Relaxed structures from a DFT study of an S vacancy near the interface of amorphous HfO2 on monolayer MoS2

They can include metastable forms and reference structures, such as a clean host or a free molecule. Learned potentials proposed many of the starting structures, and made any amorphous part.

A reaction's end (H9Hf46Mo16O96S31, charge +1), relaxed in r2SCAN+rVV10:
198
Lattice="12.6898 0 0 0 10.9897 0 0 0 19.6023" pbc="T T T"
S 1.341 1.334 1.509
S 7.651 1.338 1.479
S 4.484 1.362 1.46
S 2.931 4.101 1.526
S 6.051 4.103 1.484
S 9.276 4.09 1.515
S 12.454 4.093 1.525
S 10.862 6.841 1.496
S 1.35 6.854 1.524
S 4.477 6.872 1.549
S 7.658 6.859 1.501
S 2.918 9.633 1.497
S 6.087 9.632 1.518
S 9.268 9.623 1.532
S 12.46 9.609 1.508
S 10.861 1.356 1.552
Mo 2.957 0.469 3.037
Mo 6.033 0.48 3.025
Mo 4.505 3.137 3.03
Mo 7.647 3.179 3.034
Mo 9.251 5.938 3.049
Mo 10.871 8.675 3.048
Mo 12.451 0.428 3.095
Mo 9.239 0.453 3.079
Mo 1.36 3.167 3.082
Mo 10.859 3.193 3.094
Mo 2.926 5.929 3.097
Mo 6.078 5.935 3.064
Mo 12.452 5.935 3.07
Mo 1.351 8.691 3.072
Mo 4.503 8.724 3.075
Mo 7.658 8.691 3.064
S 1.395 1.342 4.619
S 7.583 1.378 4.611
S 2.971 4.036 4.636
S 6.063 4.051 4.595
S 9.232 4.108 4.61
S 12.459 4.112 4.633
S 10.837 6.841 4.596
S 1.348 6.853 4.645
S 4.518 6.872 4.632
S 7.665 6.855 4.613
S 9.263 9.572 4.58
S 12.453 9.571 4.616
S 2.953 9.663 4.624
S 6.056 9.674 4.626
S 10.826 1.353 4.652
H 9.027 10.153 6.595
H 11.263 7.455 6.931
H 9.085 3.382 7.12
O 2.482 2.037 7.21
O 12.085 2.595 7.335
O 11.936 10.654 7.284
O 9.199 10.778 7.315
H 6.245 5.461 7.351
O 12.126 7.517 7.362
Hf 10.791 1.194 7.546
O 6.676 6.314 7.525
O 1.559 4.769 7.593
O 3.613 6.646 7.566
O 5.258 3.911 7.733
O 4.274 9.76 7.737
O 8.998 2.814 7.905
O 1.886 9.744 7.945
H 8.052 0.606 7.982
Hf 3.54 4.78 8.238
Hf 3.068 0.49 8.264
O 5.1 1.077 8.262
Hf 1.058 2.849 8.348
O 10.971 4.987 8.292
O 7.577 8.972 8.442
Hf 12.666 9.265 8.427
Hf 0.054 5.809 8.534
Hf 6.455 2.656 8.648
Hf 3.226 8.21 8.62
Hf 5.93 10.149 8.749
O 7.504 0.694 8.813
O 1.28 7.477 9.054
Hf 7.188 7.033 9.233
O 1.036 1.096 9.292
O 10.426 0.664 9.433
O 9.091 6.424 9.408
O 10.714 8.81 9.421
Hf 9.128 9.969 9.42
O 7.43 4.395 9.53
Hf 9.576 4.393 9.547
O 5.289 8.116 9.532
O 2.953 3.245 9.564
O 0.538 4.237 9.888
O 3.671 5.611 10.115
O 3.185 0.167 10.261
O 12.142 6.513 10.413
O 0.476 9.672 10.385
O 5.892 2.531 10.519
O 11.037 3.166 10.54
O 5.897 10.592 10.666
O 3.061 8.308 10.752
O 8.447 8.521 10.842
O 8.44 2.605 11.028
Hf 10.193 7.309 10.965
O 6.491 6.245 11.063
Hf 1.162 0.516 11.192
Hf 0.863 7.863 11.17
O 8.707 10.955 11.226
Hf 10.224 1.55 11.294
Hf 4.603 6.988 11.296
Hf 2.91 4.041 11.418
O 10.219 5.304 11.368
Hf 6.969 1.112 11.601
Hf 6.829 4.197 11.551
Hf 12.162 4.651 11.603
Hf 4.091 10.227 11.783
O 1.482 5.501 11.92
O 12.02 0.776 12.146
O 1.788 2.324 12.071
O 11.637 8.239 12.104
O 4.857 4.322 12.231
O 5.271 8.642 12.452
O 2.192 10.342 12.509
O 4.851 0.709 12.826
Hf 8.247 9.321 12.757
O 8.193 4.718 13.015
O 9.277 7.419 12.988
O 1.51 7.953 13.015
O 6.809 2.542 13.11
O 3.747 6.616 13.125
O 9.786 1.72 13.277
O 12.308 3.603 13.346
O 7.259 10.955 13.323
O 9.973 9.865 13.438
O 2.774 4.077 13.646
O 12.205 6.186 13.639
Hf 1.781 6.121 13.974
Hf 11.183 0.395 14.11
Hf 1.329 2.636 14.13
Hf 11.073 7.974 14.051
O 6.017 5.987 14.168
Hf 8.546 3.069 14.284
Hf 5.037 7.796 14.322
Hf 4.639 4.497 14.428
Hf 8.055 6.322 14.388
O 7.186 8.351 14.386
Hf 1.627 9.506 14.368
Hf 5.921 0.936 14.526
O 12.267 9.633 14.512
O 1.733 0.593 14.656
O 3.576 9.152 14.824
O 4.733 2.508 15.11
O 10 6.197 15.119
Hf 11.574 4.821 15.157
O 12.449 1.792 15.323
O 0.943 4.604 15.304
O 10.199 3.303 15.445
O 1.386 7.579 15.36
O 7.819 4.569 15.503
O 3.439 5.852 15.452
O 7.526 1.844 15.552
O 5.691 10.328 15.674
O 10.186 0.567 15.78
O 9.93 8.748 15.84
O 2.258 2.641 16.102
O 5.244 7.825 16.349
O 11.993 6.611 16.369
O 7.854 6.963 16.462
O 5.293 4.518 16.567
Hf 7.089 8.921 16.596
O 1.645 9.717 16.62
Hf 1.28 0.762 16.706
Hf 3.897 9.553 16.845
Hf 11.229 2.129 17.018
Hf 4.22 2.506 17.095
O 11.832 4.138 17.141
Hf 10.172 7.15 17.086
O 8.076 10.572 17.13
Hf 0.823 7.778 17.226
O 3.336 0.57 17.294
Hf 1.221 4.032 17.281
Hf 7.204 5.103 17.323
Hf 10.261 10.225 17.326
O 12.075 0.159 17.383
Hf 3.804 6.037 17.424
Hf 7.749 1.591 17.525
O 1.622 5.974 17.821
O 3.065 7.956 17.789
O 5.794 1.601 17.889
O 11.595 8.505 17.912
O 0.535 2.257 17.995
O 3.248 4.053 18.038
O 7.826 3.474 18.148
O 5.656 9.461 18.136
O 9.755 1.308 18.173
O 9.175 5.694 18.204
O 8.934 8.55 18.214
O 5.671 6.118 18.489
H 5.847 10.324 18.534
H 9.556 4.921 18.638
H 5.833 6.902 19.027
H 8.821 8.403 19.16

A reaction's end (H9Hf46Mo16O96S31, charge +1), relaxed in HSE06+D3(BJ):
198
Lattice="12.6898 0 0 0 10.9897 0 0 0 19.6023" pbc="T T T"
S 1.282 1.328 1.539
S 7.59 1.334 1.529
S 4.427 1.362 1.505
S 5.989 4.107 1.524
S 9.206 4.09 1.549
S 12.392 4.09 1.55
S 10.796 6.84 1.531
S 7.598 6.861 1.542
S 2.852 9.636 1.531
S 12.392 9.605 1.536
S 10.795 1.351 1.578
S 2.877 4.104 1.553
S 1.287 6.852 1.55
S 4.424 6.874 1.575
S 6.031 9.636 1.552
S 9.199 9.618 1.575
Mo 9.181 0.449 3.099
Mo 12.39 0.427 3.103
Mo 2.877 0.46 3.068
Mo 5.988 0.469 3.066
Mo 1.301 3.165 3.087
Mo 4.442 3.16 3.062
Mo 7.581 3.176 3.055
Mo 10.797 3.19 3.098
Mo 2.864 5.933 3.104
Mo 6.019 5.938 3.084
Mo 9.191 5.938 3.066
Mo 12.389 5.932 3.077
Mo 1.285 8.689 3.082
Mo 4.442 8.727 3.085
Mo 7.596 8.69 3.089
Mo 10.808 8.674 3.066
H 4.453 1.356 4.052
S 1.31 1.344 4.618
S 7.552 1.373 4.614
S 10.776 1.356 4.629
S 2.892 4.062 4.625
S 6.007 4.073 4.598
S 9.176 4.105 4.603
S 12.397 4.107 4.618
S 10.781 6.838 4.595
S 1.279 6.852 4.629
S 4.45 6.878 4.627
S 7.609 6.852 4.615
S 2.874 9.642 4.617
S 6.004 9.649 4.627
S 9.209 9.572 4.59
S 12.389 9.572 4.61
H 9.076 10.126 6.691
H 9.054 3.42 7.144
H 11.202 7.437 7.053
O 2.476 2.024 7.18
O 11.884 10.669 7.239
O 12.076 2.577 7.296
O 12.113 7.528 7.343
O 9.149 10.824 7.344
H 6.306 5.446 7.462
O 6.733 6.314 7.543
Hf 10.734 1.211 7.567
O 1.603 4.78 7.59
O 3.63 6.644 7.623
O 5.327 3.907 7.782
O 4.301 9.818 7.804
O 8.977 2.819 7.896
O 1.895 9.795 7.927
O 5.165 1.108 8.234
Hf 3.085 0.529 8.302
Hf 1.049 2.871 8.311
Hf 3.599 4.758 8.286
O 11.005 5.023 8.317
Hf 12.648 9.302 8.39
O 7.56 9.009 8.471
Hf 0.098 5.835 8.554
Hf 3.242 8.249 8.617
Hf 6.581 2.608 8.66
Hf 5.97 10.24 8.838
O 1.279 7.542 9.032
O 7.493 0.694 9.242
O 1.053 1.135 9.279
Hf 7.205 7.08 9.253
O 9.101 6.443 9.425
O 10.7 8.854 9.387
Hf 9.1 10.076 9.405
O 10.482 0.716 9.451
O 2.959 3.223 9.561
O 7.493 4.381 9.552
Hf 9.618 4.42 9.597
O 5.294 8.107 9.556
O 0.549 4.268 9.856
O 3.719 5.548 10.167
O 3.164 0.181 10.304
O 0.437 9.727 10.335
O 12.21 6.559 10.436
O 5.949 2.552 10.52
O 11.107 3.203 10.573
O 3.053 8.296 10.733
O 8.455 8.554 10.841
O 5.788 10.587 10.769
Hf 10.224 7.362 10.926
O 8.554 2.652 11.031
O 6.491 6.229 11.059
Hf 1.17 0.536 11.175
Hf 0.878 7.965 11.16
Hf 10.309 1.582 11.327
Hf 4.619 6.996 11.28
O 8.878 10.943 11.308
Hf 7.104 1.077 11.425
O 10.273 5.356 11.361
Hf 2.974 3.988 11.452
Hf 6.861 4.17 11.552
Hf 12.213 4.68 11.618
Hf 4.042 10.215 11.851
O 1.527 5.4 11.95
O 1.81 2.306 12.082
O 11.65 8.276 12.11
O 12.056 0.779 12.192
O 4.908 4.248 12.289
O 5.219 8.614 12.477
O 2.074 10.25 12.468
Hf 8.286 9.317 12.756
O 4.561 0.651 13.031
O 6.877 2.444 13.041
O 8.205 4.699 13.036
O 9.296 7.416 12.982
O 1.532 7.886 13.009
O 3.782 6.546 13.125
O 7.145 10.887 13.169
O 9.829 1.708 13.304
O 12.332 3.593 13.352
O 9.977 9.848 13.519
O 12.218 6.166 13.639
O 2.81 4.029 13.673
Hf 1.806 6.078 13.966
Hf 11.081 7.961 14.04
Hf 11.208 0.371 14.129
Hf 1.344 2.607 14.127
O 6.049 5.975 14.196
Hf 8.565 3.041 14.277
Hf 5.04 7.757 14.318
Hf 5.922 0.918 14.43
Hf 4.665 4.488 14.433
Hf 8.083 6.31 14.396
O 7.205 8.338 14.381
Hf 1.625 9.459 14.364
O 12.281 9.603 14.524
O 1.724 0.545 14.656
O 3.581 9.116 14.821
O 4.82 2.526 15.137
O 10.031 6.204 15.127
Hf 11.599 4.8 15.158
O 12.474 1.772 15.339
O 0.965 4.567 15.304
O 10.217 3.296 15.449
O 1.382 7.545 15.353
O 7.552 1.812 15.529
O 7.851 4.561 15.516
O 3.461 5.843 15.46
O 5.731 10.332 15.656
O 10.218 0.554 15.808
O 9.992 8.73 15.876
O 2.291 2.599 16.095
O 12.024 6.539 16.421
O 5.262 7.831 16.35
O 7.874 6.976 16.482
O 5.314 4.534 16.601
Hf 7.083 8.937 16.555
O 1.673 9.684 16.625
Hf 1.308 0.729 16.7
Hf 3.91 9.521 16.829
Hf 11.257 2.101 17.023
Hf 4.26 2.462 17.09
O 11.869 4.087 17.145
Hf 10.219 7.133 17.104
Hf 0.862 7.731 17.225
O 8.108 10.537 17.173
O 3.363 0.542 17.296
Hf 1.253 3.991 17.271
Hf 7.224 5.1 17.322
Hf 10.3 10.199 17.339
O 12.102 0.144 17.413
Hf 3.827 5.994 17.43
Hf 7.778 1.575 17.49
O 1.667 5.925 17.843
O 3.089 7.925 17.797
O 5.831 1.575 17.921
O 11.675 8.468 17.927
O 0.585 2.225 18.005
O 3.279 4.001 18.043
O 7.823 3.459 18.147
O 5.667 9.484 18.13
O 9.769 1.308 18.185
O 9.204 5.676 18.223
O 9.062 8.539 18.279
H 5.85 10.382 18.44
O 5.688 6.132 18.526
H 9.581 4.865 18.57
H 5.85 6.987 18.93
H 8.981 8.387 19.22

A reaction's end (H9Hf46Mo16O96S31, charge +1), relaxed in HSE06+D3(BJ):
198
Lattice="12.6898 0 0 0 10.9897 0 0 0 19.6023" pbc="T T T"
S 4.324 1.462 1.434
S 1.151 1.427 1.481
S 7.483 1.436 1.491
S 2.756 4.204 1.477
S 5.887 4.197 1.473
S 9.092 4.192 1.53
S 12.251 4.197 1.504
S 10.668 6.943 1.502
S 1.158 6.957 1.486
S 4.316 6.968 1.502
S 7.493 6.961 1.505
S 2.735 9.733 1.452
S 5.922 9.741 1.497
S 9.077 9.73 1.538
S 12.257 9.713 1.49
S 10.668 1.46 1.557
Mo 2.786 0.565 2.972
Mo 5.855 0.576 2.998
Mo 4.323 3.241 2.978
Mo 1.177 3.28 3.013
Mo 7.465 3.276 3.023
Mo 2.748 6.037 3.025
Mo 5.898 6.034 3.026
Mo 9.071 6.039 3.044
Mo 12.271 6.037 3.032
Mo 1.166 8.795 3.013
Mo 4.323 8.823 3.011
Mo 7.476 8.792 3.042
Mo 10.684 8.778 3.029
Mo 12.263 0.523 3.06
Mo 9.06 0.551 3.073
Mo 10.679 3.294 3.078
S 1.223 1.452 4.521
S 2.782 4.155 4.542
S 5.865 4.154 4.542
S 2.775 9.763 4.54
S 7.398 1.472 4.576
S 10.662 1.451 4.614
S 9.052 4.205 4.582
S 12.296 4.215 4.574
S 10.67 6.946 4.562
S 1.18 6.959 4.561
S 4.324 6.978 4.553
S 7.471 6.954 4.573
S 9.076 9.67 4.553
S 12.28 9.667 4.556
S 5.859 9.764 4.565
H 2.251 1.948 6.285
H 9.035 10.127 6.672
H 11.323 7.447 6.899
H 9.058 3.409 7.137
O 2.545 2.091 7.194
O 12.178 7.529 7.332
O 11.95 10.684 7.252
O 12.14 2.554 7.378
H 6.34 5.422 7.444
O 9.205 10.778 7.357
Hf 10.759 1.203 7.534
O 1.614 4.74 7.646
O 6.761 6.285 7.564
O 3.654 6.612 7.65
O 5.352 3.87 7.807
O 9.009 2.812 7.897
O 4.327 9.811 7.867
O 1.945 9.805 7.972
O 5.182 1.086 8.278
Hf 3.631 4.732 8.294
O 11.061 5.001 8.342
Hf 3.149 0.486 8.399
Hf 12.679 9.302 8.393
Hf 1.007 2.92 8.503
O 7.6 8.984 8.488
Hf 0.121 5.863 8.555
Hf 3.276 8.222 8.639
Hf 6.628 2.592 8.672
Hf 6.02 10.211 8.869
O 1.309 7.546 9.044
O 7.526 0.67 9.247
O 1.153 1.107 9.297
Hf 7.248 7.05 9.26
O 10.509 0.72 9.43
O 9.147 6.417 9.433
O 10.753 8.843 9.394
Hf 9.15 10.057 9.402
O 2.978 3.159 9.554
O 7.536 4.355 9.563
Hf 9.661 4.397 9.614
O 5.333 8.074 9.568
O 0.577 4.288 9.918
O 3.756 5.489 10.182
O 3.23 0.136 10.347
O 0.47 9.722 10.343
O 12.249 6.555 10.448
O 5.997 2.526 10.534
O 11.165 3.189 10.597
O 3.091 8.252 10.746
O 8.501 8.533 10.848
O 5.836 10.555 10.798
Hf 10.262 7.346 10.937
O 8.605 2.63 11.031
O 6.533 6.197 11.067
Hf 1.212 0.492 11.212
Hf 0.909 7.963 11.176
Hf 10.356 1.558 11.326
Hf 4.66 6.954 11.287
O 8.927 10.922 11.308
Hf 7.157 1.053 11.438
O 10.306 5.342 11.376
Hf 3.023 3.946 11.483
Hf 6.906 4.144 11.568
Hf 12.237 4.685 11.689
Hf 4.106 10.168 11.905
O 1.574 5.348 11.982
O 1.86 2.266 12.092
O 11.687 8.262 12.122
O 12.101 0.748 12.192
O 4.953 4.212 12.3
O 5.277 8.566 12.484
O 2.116 10.198 12.474
Hf 8.323 9.284 12.766
O 8.258 4.664 13.041
O 9.338 7.386 12.988
O 1.56 7.845 13.021
O 4.602 0.618 13.062
O 6.925 2.415 13.05
O 3.818 6.516 13.122
O 7.19 10.86 13.177
O 9.874 1.679 13.302
O 12.368 3.546 13.372
O 10.013 9.816 13.527
O 12.24 6.114 13.617
O 2.866 3.982 13.686
Hf 1.864 6.044 13.981
Hf 11.245 0.34 14.138
Hf 1.389 2.569 14.146
Hf 11.116 7.932 14.055
O 6.095 5.932 14.186
Hf 8.611 3.008 14.291
Hf 5.084 7.708 14.331
Hf 8.128 6.276 14.404
O 7.246 8.299 14.386
Hf 1.661 9.416 14.382
Hf 5.978 0.881 14.457
Hf 4.719 4.444 14.457
O 12.319 9.572 14.526
O 1.762 0.508 14.655
O 3.627 9.082 14.809
O 10.074 6.167 15.131
O 4.867 2.482 15.152
Hf 11.64 4.765 15.175
O 12.516 1.735 15.345
O 1.012 4.535 15.307
O 1.419 7.506 15.361
O 7.602 1.774 15.54
O 10.262 3.26 15.459
O 7.889 4.525 15.517
O 3.517 5.82 15.457
O 5.774 10.289 15.659
O 10.261 0.518 15.811
O 10.039 8.691 15.877
O 2.33 2.56 16.098
O 12.068 6.507 16.418
O 5.302 7.789 16.352
O 7.919 6.937 16.483
O 5.359 4.503 16.595
Hf 7.128 8.893 16.572
O 1.714 9.646 16.621
Hf 1.348 0.692 16.705
Hf 3.955 9.485 16.829
Hf 11.302 2.065 17.033
Hf 4.3 2.417 17.105
Hf 10.264 7.099 17.114
O 11.915 4.054 17.15
Hf 0.905 7.696 17.24
O 8.153 10.497 17.162
O 3.403 0.501 17.292
Hf 1.299 3.956 17.28
Hf 7.272 5.062 17.331
Hf 10.341 10.165 17.349
O 12.147 0.104 17.411
Hf 3.874 5.963 17.439
Hf 7.821 1.532 17.508
O 1.712 5.89 17.841
O 3.127 7.891 17.786
O 5.873 1.531 17.913
O 11.718 8.431 17.928
O 0.623 2.188 18
O 3.324 3.967 18.033
O 7.875 3.417 18.137
O 5.709 9.439 18.122
O 9.816 1.256 18.183
O 9.245 5.637 18.212
O 9.101 8.505 18.278
O 5.73 6.082 18.514
H 5.888 10.322 18.468
H 9.617 4.849 18.613
H 5.9 6.874 19.028
H 9.01 8.36 19.219
